Relaxed point defects in Mg2SbN3 (Cmc21)

Each is one defect in a periodic cell, named by the atoms that it adds and removes. Nearby atoms may have rearranged, and its site needn't be the most stable one. Unless it was free, the lattice is the bulk crystal's, which may come from another functional.

One N vacancy (Mg48N71Sb24, charge +1), loosely relaxed in r2SCAN+rVV10:
143
Lattice="0 -11.769 5.3431 10.2382 5.8845 5.3431 -10.2382 5.8845 5.3431" pbc="T T T"
N 0.027 -0.869 2.032
N -1.574 1.913 2.108
Sb 0.163 1.122 2.622
Sb -0.009 -4.829 2.651
Mg -1.726 -1.951 2.688
Mg 1.738 -1.99 2.688
Mg 3.539 0.861 2.713
Mg -3.32 0.953 2.688
N -0.003 -4.967 4.697
N 0.025 0.927 4.692
N 3.45 1.045 4.734
N -5.112 3.845 4.696
N 1.647 3.949 4.741
N 5.116 3.859 4.705
N -1.642 -1.909 4.764
N 1.655 -1.915 4.764
N -3.454 1.024 4.762
N -1.65 3.968 4.766
Sb -0.023 -6.905 5.316
Mg -1.744 -3.882 5.349
Mg -3.367 -0.952 5.35
Sb 0.007 -1.01 5.312
Sb -5.11 1.901 5.319
Sb 5.112 1.916 5.337
Mg -1.722 1.98 5.341
Sb -0.004 4.848 5.337
Mg -6.859 4.902 5.342
Mg 1.742 -3.889 5.352
Mg 3.368 -0.948 5.364
Mg 1.735 1.986 5.407
Mg -3.377 4.925 5.353
Mg 3.373 4.928 5.374
Mg 6.871 4.935 5.361
N -3.461 -6.911 7.432
N 3.477 -6.914 7.422
N -0.01 -6.782 7.36
N -1.654 -3.959 7.428
N 1.656 -3.971 7.432
N -5.107 -3.849 7.376
N 5.119 -3.846 7.367
N -6.762 -1.011 7.433
N -3.467 -1.021 7.427
N 3.473 -1.008 7.438
N 6.769 -1.013 7.429
N 0.006 -0.901 7.368
N -8.588 1.921 7.43
N -1.641 1.92 7.434
N 8.583 1.947 7.434
N -5.114 2.027 7.366
N 5.109 2.034 7.377
N -6.767 4.841 7.419
N -3.472 4.864 7.431
N 3.461 4.857 7.446
N 6.773 4.865 7.433
N 0.014 4.97 7.377
N -1.647 7.799 7.429
N 1.658 7.8 7.428
N -5.127 7.923 7.363
N 5.145 7.902 7.372
N 1.661 1.926 7.465
Mg -1.742 -7.882 8.031
Sb -5.104 -7.809 7.995
Sb 5.129 -7.788 8.008
Mg -6.809 -4.971 7.991
Mg -3.366 -4.934 8.024
Mg 3.389 -4.914 8.025
Mg 6.852 -4.926 8.027
Sb -0.005 -4.829 8
Mg -1.741 -1.978 8.011
Mg 1.747 -1.983 8.014
Mg 8.485 -1.984 8.019
Mg -8.509 -1.913 7.989
Sb -5.114 -1.901 7.993
Sb 5.123 -1.9 7.997
Mg -6.859 0.966 8.026
Mg -3.369 0.954 8.016
Sb 0.005 1.037 8.013
Mg 6.865 0.965 8.026
Mg -1.742 3.898 8.019
Sb -5.109 3.959 7.998
Sb 5.123 3.985 8.002
Mg -3.361 6.836 8.027
Mg 3.385 6.839 8.026
Sb 0.007 6.921 7.996
Mg 1.731 -7.667 8.062
Mg 3.372 0.958 8.07
Mg 1.749 3.893 8.071
N 0.006 -4.979 10.044
N -5.124 -2.032 10.039
N 5.122 -2.037 10.041
N -5.125 3.856 10.041
N 5.121 3.854 10.046
N -0.001 6.798 10.041
N -6.755 -4.882 10.117
N -3.465 -4.864 10.104
N 3.477 -4.871 10.103
N 6.783 -4.859 10.105
Mg -8.5 -3.898 10.122
N -8.591 -1.893 10.115
N -1.654 -1.922 10.091
N 1.655 -1.927 10.093
N 8.583 -1.927 10.095
N 0.013 0.914 10.067
N -6.772 1.028 10.106
N -3.473 1.022 10.093
N 6.773 1.024 10.105
N -1.659 3.974 10.096
N -3.481 6.916 10.103
N 3.472 6.91 10.103
N -1.648 9.855 10.104
N 1.649 9.852 10.093
N 3.458 1.027 10.154
N 1.647 3.954 10.156
Sb 0.002 -1.046 10.648
Sb -5.107 -3.969 10.66
Sb 5.128 -3.983 10.67
Mg -1.74 -3.896 10.696
Mg 1.753 -3.9 10.695
Mg 8.502 -3.898 10.724
Mg -3.372 -0.952 10.688
Mg 3.379 -0.969 10.695
Mg 6.861 -0.956 10.696
Mg -6.853 -0.946 10.686
Sb -5.118 1.909 10.665
Sb 5.127 1.911 10.675
Mg -1.753 1.993 10.672
Mg -3.381 4.936 10.696
Sb -0.013 4.858 10.671
Mg 3.38 4.937 10.699
Mg -1.748 7.88 10.698
Mg 1.747 7.875 10.694
Sb 0.003 10.729 10.685
Mg 1.747 1.99 10.781
N -0.003 -0.93 12.694
N -1.676 1.926 12.746
N -0.021 4.994 12.714
N -3.467 -1.025 12.771
N 3.479 -1.049 12.77
N 1.648 1.922 12.939
Sb -0.06 0.999 13.31
Mg -1.743 -1.998 13.371
Mg 1.747 -1.994 13.364
N -0.029 0.896 15.36

Sb in place of one Mg atom (Mg47N72Sb25, charge +3), relaxed in r2SCAN+rVV10:
144
Lattice="0 -11.769 5.3431 10.2382 5.8845 5.3431 -10.2382 5.8845 5.3431" pbc="T T T"
N 0.02 -0.915 2.016
N -1.646 1.928 2.04
N 1.641 1.911 1.976
Sb 0.004 -4.838 2.61
Mg -1.758 -1.998 2.687
Mg 1.772 -1.996 2.688
Mg 3.422 0.923 2.714
Mg -3.392 0.953 2.667
Sb -0.069 0.994 2.664
N 0.04 -4.995 4.668
N 0.033 0.928 4.675
N -3.45 1.033 4.74
N -5.108 3.854 4.671
N 5.107 3.857 4.692
N -1.651 3.962 4.749
N -1.632 -1.909 4.753
N 1.665 -1.914 4.752
N 3.45 1.04 4.752
N 1.645 3.946 4.754
Sb -0.078 -6.884 5.337
Mg -1.734 -3.888 5.339
Mg 1.759 -3.885 5.349
Sb 0.018 -1.04 5.331
Mg -3.363 -0.944 5.338
Sb -5.106 1.906 5.306
Sb 5.111 1.914 5.332
Sb -0.004 4.839 5.334
Mg -6.836 4.862 5.333
Mg -3.377 4.911 5.348
Mg 6.844 4.935 5.35
Mg 3.377 -0.942 5.365
Mg -1.742 1.996 5.366
Mg 1.755 1.997 5.412
Mg 3.366 4.926 5.368
N 5.107 -3.853 7.348
N -5.116 2.043 7.349
N 5.121 7.908 7.346
N -3.457 -6.916 7.398
N 3.453 -6.923 7.391
N 0.013 -6.81 7.354
N -1.647 -3.976 7.415
N 1.653 -3.97 7.419
N -5.113 -3.846 7.355
N -6.767 -1.01 7.423
N -3.461 -1.016 7.417
N 3.465 -1.015 7.434
N 6.763 -1.021 7.419
N 0.006 -0.905 7.369
N -8.583 1.931 7.402
N -1.646 1.92 7.435
N 8.587 1.927 7.414
N 5.113 2.034 7.371
N -6.766 4.877 7.392
N -3.47 4.87 7.418
N 3.465 4.859 7.438
N 6.776 4.862 7.421
N 0.001 4.968 7.372
N -1.663 7.8 7.411
N 1.647 7.8 7.422
N -5.145 7.92 7.354
N 1.654 1.921 7.47
Mg -6.836 -4.938 7.892
Mg -8.5 -1.954 7.892
Mg -1.753 -7.868 8.031
Sb -5.103 -7.806 7.969
Sb 5.109 -7.776 8.001
Mg -3.377 -4.938 7.977
Mg 3.374 -4.93 8.012
Mg 6.834 -4.937 7.996
Sb 0.005 -4.839 7.993
Mg -1.744 -1.991 8.005
Mg 1.753 -1.99 8.022
Mg 8.485 -1.973 7.978
Sb -5.112 -1.898 7.955
Sb 5.114 -1.909 7.981
Mg -6.853 0.974 7.995
Mg -3.378 0.962 8.012
Sb -0.002 1.035 8.013
Mg 3.378 0.952 8.048
Mg 6.86 0.955 8.007
Mg -1.75 3.9 8.021
Mg 1.747 3.902 8.048
Sb -5.115 3.981 7.982
Sb 5.121 3.981 7.991
Mg -3.373 6.833 8.026
Mg 3.375 6.839 8.012
Sb -0.007 6.919 7.976
Mg 1.751 -7.82 8.06
N -0.006 -4.991 10.03
N -5.143 -2.026 10.012
N 5.119 -2.044 10.025
N -5.134 3.863 10.023
N 5.13 3.858 10.037
N -0.009 6.805 10.025
N -3.511 -4.883 10.064
N 3.462 -4.88 10.085
N 6.759 -4.873 10.072
N -6.825 -4.814 10.075
N -8.599 -1.98 10.078
N -1.667 -1.937 10.088
N 1.652 -1.935 10.101
N 8.587 -1.939 10.063
N -0.006 0.9 10.064
N -6.778 1.031 10.073
N -3.484 1.025 10.087
N 3.478 1.017 10.133
N 6.789 1.022 10.088
N -1.663 3.97 10.1
N 1.65 3.97 10.132
N -3.484 6.919 10.092
N 3.481 6.914 10.087
N -1.656 9.878 10.071
N 1.669 9.854 10.071
Sb 5.108 -3.988 10.646
Sb -8.519 -3.904 10.642
Sb -0.008 -1.063 10.638
Sb -5.128 1.92 10.648
Sb 5.14 1.913 10.646
Sb -0.014 4.86 10.645
Sb -5.067 -3.918 10.681
Mg -1.748 -3.915 10.677
Mg 1.745 -3.913 10.689
Mg 8.432 -3.889 10.666
Mg 3.381 -0.973 10.681
Mg 6.843 -0.959 10.664
Mg -6.814 -0.909 10.678
Mg -3.375 -0.941 10.67
Mg -1.768 1.991 10.664
Mg 1.753 1.988 10.671
Mg -3.389 4.938 10.686
Mg 3.386 4.941 10.675
Mg -1.758 7.871 10.677
Mg 1.754 7.853 10.666
Sb 0.013 10.657 10.67
N -3.484 -1.032 12.747
N -0.002 -0.922 12.698
N -0.006 4.983 12.699
N 3.48 -1.03 12.772
N -1.672 1.919 12.764
N 1.658 1.928 12.803
Sb -0.016 1.026 13.222
Mg -1.759 -1.994 13.328
Mg 1.753 -1.998 13.328
N 0.061 0.932 15.36

One interstitial Mg atom (Mg49N72Sb24, charge +2), loosely relaxed in r2SCAN+rVV10:
145
Lattice="0 -11.769 5.3431 10.2382 5.8845 5.3431 -10.2382 5.8845 5.3431" pbc="T T T"
N 0.023 -0.858 2.022
N -1.608 1.941 2.067
N 1.736 1.992 2.115
Mg 3.438 0.795 2.478
Sb -0.033 -4.798 2.595
Mg -1.751 -1.953 2.657
Mg 1.73 -1.995 2.667
Mg -3.359 0.964 2.662
Sb 0.037 1.077 2.669
Mg 2.892 3.047 3.641
N -0.041 -4.901 4.637
N 3.395 1.186 4.628
N 4.99 3.836 4.612
N -1.667 -1.893 4.732
N 1.644 -1.895 4.743
N -0.002 0.919 4.704
N -3.459 1.021 4.74
N -5.098 3.841 4.689
N -1.626 3.953 4.743
N 1.576 -7.761 4.933
N 1.699 3.903 4.951
Sb -0.172 -6.822 5.204
Mg -1.779 -3.852 5.338
Mg 1.737 -3.878 5.33
Sb -0.015 -1.035 5.319
Mg 3.349 -0.893 5.299
Sb -5.108 1.899 5.314
Sb 5.122 1.909 5.335
Sb 0.018 4.836 5.319
Mg -6.858 4.872 5.297
Mg -3.357 4.916 5.342
Mg 6.817 4.938 5.337
Mg -3.376 -0.941 5.361
Mg -1.75 1.984 5.359
Mg 3.359 5.04 5.498
Mg 1.622 1.908 5.585
Mg 1.579 -7.752 7.094
N -0.145 -6.721 7.255
N -5.106 7.923 7.341
N -3.48 -6.904 7.409
N 1.655 -3.986 7.406
N -5.117 -3.851 7.394
N -1.667 -3.934 7.412
N 5.089 -3.85 7.361
N -3.467 -1.011 7.438
N 3.449 -0.982 7.381
N 6.728 -1.006 7.4
N -0.008 -0.914 7.367
N -8.596 1.93 7.414
N -1.648 1.92 7.437
N -5.104 2.006 7.358
N 5.084 2.041 7.368
N 8.549 1.956 7.39
N -6.761 4.755 7.372
N -3.459 4.853 7.42
N 6.748 4.867 7.406
N -0.002 4.972 7.365
N -1.647 7.807 7.429
N 1.65 7.801 7.428
N 5.123 7.918 7.359
N 3.452 -7.041 7.461
N -6.79 -1.026 7.491
N 3.467 4.883 7.518
N 1.639 1.894 7.578
Sb 5.242 -7.772 7.903
Mg -1.763 -7.86 8.016
Sb -5.118 -7.796 7.991
Mg 3.355 -4.97 8.03
Mg -6.863 -4.936 8.025
Mg -3.365 -4.932 8.01
Mg 6.859 -4.88 8.019
Sb -0.023 -4.82 7.97
Mg -1.747 -1.981 8.025
Mg 1.745 -1.989 8.003
Mg 8.445 -1.977 7.959
Sb -5.114 -1.903 7.992
Sb 5.082 -1.891 7.971
Mg -6.869 0.975 8.005
Mg -3.376 0.963 8.022
Mg 6.846 0.965 8.017
Sb -5.094 3.937 7.977
Mg -1.734 3.897 8.034
Sb 5.119 3.989 8.033
Mg -3.362 6.827 7.998
Sb 0.002 6.912 7.993
Mg -8.519 -1.965 8.092
Mg 3.371 0.946 8.105
Sb -0.035 1.01 8.059
Mg 1.734 3.902 8.064
Mg 3.376 6.866 8.064
N 0.022 -4.998 10.013
N -5.1 -2.036 10.043
N 5.078 -2.022 10.017
N 8.489 -1.929 10.025
N -5.145 3.879 10.021
N -0.013 6.796 10.043
N -6.756 -4.886 10.126
N -3.443 -4.878 10.089
N 6.75 -4.858 10.091
N 3.459 -4.849 10.095
N -1.639 -1.934 10.097
N 1.652 -1.918 10.087
N -0.02 0.905 10.092
N -6.776 1.043 10.091
N -3.483 1.048 10.094
N 6.759 1.032 10.092
N 5.116 3.856 10.074
N -1.659 3.976 10.116
N 1.643 3.973 10.139
N -3.494 6.912 10.074
N 3.464 6.914 10.132
N -1.685 9.87 10.094
N 1.619 9.851 10.092
N 3.462 1.022 10.163
Mg -8.507 -3.964 10.602
Sb -5.091 -3.991 10.629
Mg -6.804 -0.922 10.601
Mg -3.34 -0.931 10.636
Sb 5.107 -3.959 10.658
Mg -1.726 -3.909 10.69
Mg 1.739 -3.888 10.692
Mg 8.479 -3.896 10.675
Sb 0.003 -1.047 10.675
Mg 3.359 -0.959 10.724
Mg 6.798 -0.947 10.676
Sb -5.13 1.933 10.659
Sb 5.119 1.909 10.694
Mg -1.759 1.997 10.699
Mg 1.738 2.001 10.736
Mg -3.393 4.934 10.677
Sb -0.008 4.856 10.687
Mg 3.359 4.937 10.73
Mg -1.76 7.886 10.663
Mg 1.733 7.88 10.687
Sb -0.025 10.74 10.662
N -3.392 -0.966 12.724
N 0.012 -0.905 12.714
N -0.019 4.996 12.743
N 3.459 -1.029 12.798
N -1.658 1.93 12.764
N 1.645 1.949 12.843
Sb -0.017 1.038 13.331
Mg -1.7 -1.985 13.359
Mg 1.734 -1.992 13.368
N -0.023 0.912 15.377

Mg in place of one Sb atom (Mg49N72Sb23, charge -3), relaxed in r2SCAN+rVV10:
144
Lattice="0 -11.769 5.3431 10.2382 5.8845 5.3431 -10.2382 5.8845 5.3431" pbc="T T T"
N 0 -0.989 2.044
N -1.715 1.948 2.125
N 1.715 1.948 2.125
Sb 0 -4.847 2.653
Mg -1.699 -1.954 2.682
Mg 1.699 -1.954 2.682
Mg -3.317 0.973 2.683
Mg 3.317 0.973 2.683
Mg 0 1.051 2.676
N 0 -4.995 4.697
N -5.133 3.852 4.694
N 5.132 3.852 4.694
N -1.651 -1.946 4.775
N 1.651 -1.946 4.775
N 0 0.908 4.817
N -3.499 0.995 4.779
N 3.499 0.995 4.779
N -1.666 3.998 4.778
N 1.665 3.998 4.778
Mg -1.711 1.958 5.242
Mg 1.71 1.958 5.242
Sb 0 -6.951 5.331
Mg -1.736 -3.903 5.347
Mg 1.736 -3.903 5.347
Mg -3.362 -0.971 5.344
Sb 0 -0.986 5.283
Mg 3.362 -0.971 5.344
Sb -5.13 1.903 5.32
Sb 5.129 1.903 5.32
Mg -3.387 4.938 5.349
Sb 0 4.853 5.316
Mg 3.386 4.938 5.349
Mg -6.897 4.937 5.353
Mg 6.897 4.937 5.353
N -3.482 -6.877 7.438
N 3.482 -6.877 7.438
N 0 -6.79 7.371
N -1.656 -3.973 7.43
N 1.656 -3.973 7.43
N -5.127 -3.856 7.358
N 5.128 -3.856 7.358
N -6.776 -1.03 7.416
N -3.475 -1.034 7.43
N 3.475 -1.034 7.43
N 6.776 -1.03 7.416
N 0 -0.947 7.374
N -8.577 1.904 7.435
N -1.669 1.93 7.402
N 1.67 1.93 7.402
N 8.578 1.904 7.435
N -5.127 2.03 7.369
N 5.127 2.029 7.369
N -6.77 4.855 7.427
N -3.474 4.865 7.431
N 3.474 4.865 7.431
N 6.771 4.855 7.427
N 0 4.987 7.37
N -1.649 7.809 7.42
N 1.649 7.809 7.42
N -5.084 7.914 7.372
N 5.084 7.914 7.372
Sb 0 1.024 7.884
Mg -1.749 -7.938 8.021
Mg 1.749 -7.938 8.021
Sb -5.117 -7.793 7.988
Sb 5.117 -7.793 7.988
Mg -6.883 -4.932 8.011
Mg -3.381 -4.925 8.032
Sb 0 -4.858 7.988
Mg 3.381 -4.924 8.032
Mg 6.883 -4.931 8.01
Mg -8.502 -2.008 8.014
Mg -1.733 -1.99 7.999
Mg 1.734 -1.99 7.999
Mg 8.502 -2.008 8.014
Sb -5.127 -1.913 7.992
Sb 5.127 -1.913 7.992
Mg -6.867 0.947 8.022
Mg 6.867 0.947 8.022
Mg -3.372 0.956 7.989
Mg 3.372 0.956 7.989
Mg -1.743 3.892 7.99
Mg 1.743 3.892 7.99
Sb -5.129 3.979 7.99
Sb 5.129 3.979 7.99
Mg -3.367 6.843 8.024
Mg 3.367 6.843 8.023
Sb 0 6.928 7.992
N 0 -4.962 10.036
N -5.128 -2.036 10.036
N 5.127 -2.036 10.036
N 0 0.911 9.962
N -5.112 3.844 10.038
N 5.112 3.844 10.038
N 0 6.802 10.038
N -6.776 -4.864 10.071
N 6.776 -4.864 10.07
N -3.478 -4.849 10.105
N 3.478 -4.849 10.105
N -8.587 -1.926 10.076
N -1.653 -1.921 10.084
N 1.653 -1.921 10.084
N 8.587 -1.925 10.075
N -6.768 1.009 10.099
N -3.468 1.017 10.078
N 3.468 1.017 10.078
N 6.768 1.009 10.099
N -1.649 3.97 10.077
N 1.649 3.97 10.077
N -3.447 6.911 10.102
N 3.447 6.911 10.102
N -1.636 9.86 10.075
N 1.635 9.86 10.075
Sb 0 -1.016 10.624
Mg -1.724 1.978 10.647
Mg 1.724 1.978 10.647
Sb -5.143 -3.984 10.675
Sb 5.143 -3.984 10.675
Mg -1.746 -3.892 10.687
Mg 1.746 -3.892 10.687
Mg -6.879 -0.97 10.709
Mg -3.375 -0.961 10.68
Mg 3.375 -0.961 10.68
Mg 6.879 -0.97 10.709
Sb -5.117 1.896 10.656
Sb 5.117 1.896 10.656
Mg -3.37 4.93 10.682
Sb 0 4.853 10.653
Mg 3.37 4.93 10.682
Mg -1.736 7.904 10.701
Mg 1.736 7.904 10.701
Mg -8.511 -3.908 10.827
Mg 8.51 -3.908 10.827
Sb 0 10.746 10.769
N 0 -0.905 12.667
N -1.639 1.911 12.722
N 1.639 1.911 12.722
N 0 4.971 12.695
N -3.467 -1.025 12.754
N 3.467 -1.025 12.754
Mg -1.729 -1.974 13.365
Mg 1.729 -1.974 13.365
Sb 0 1.026 13.353
N 0 0.909 15.373
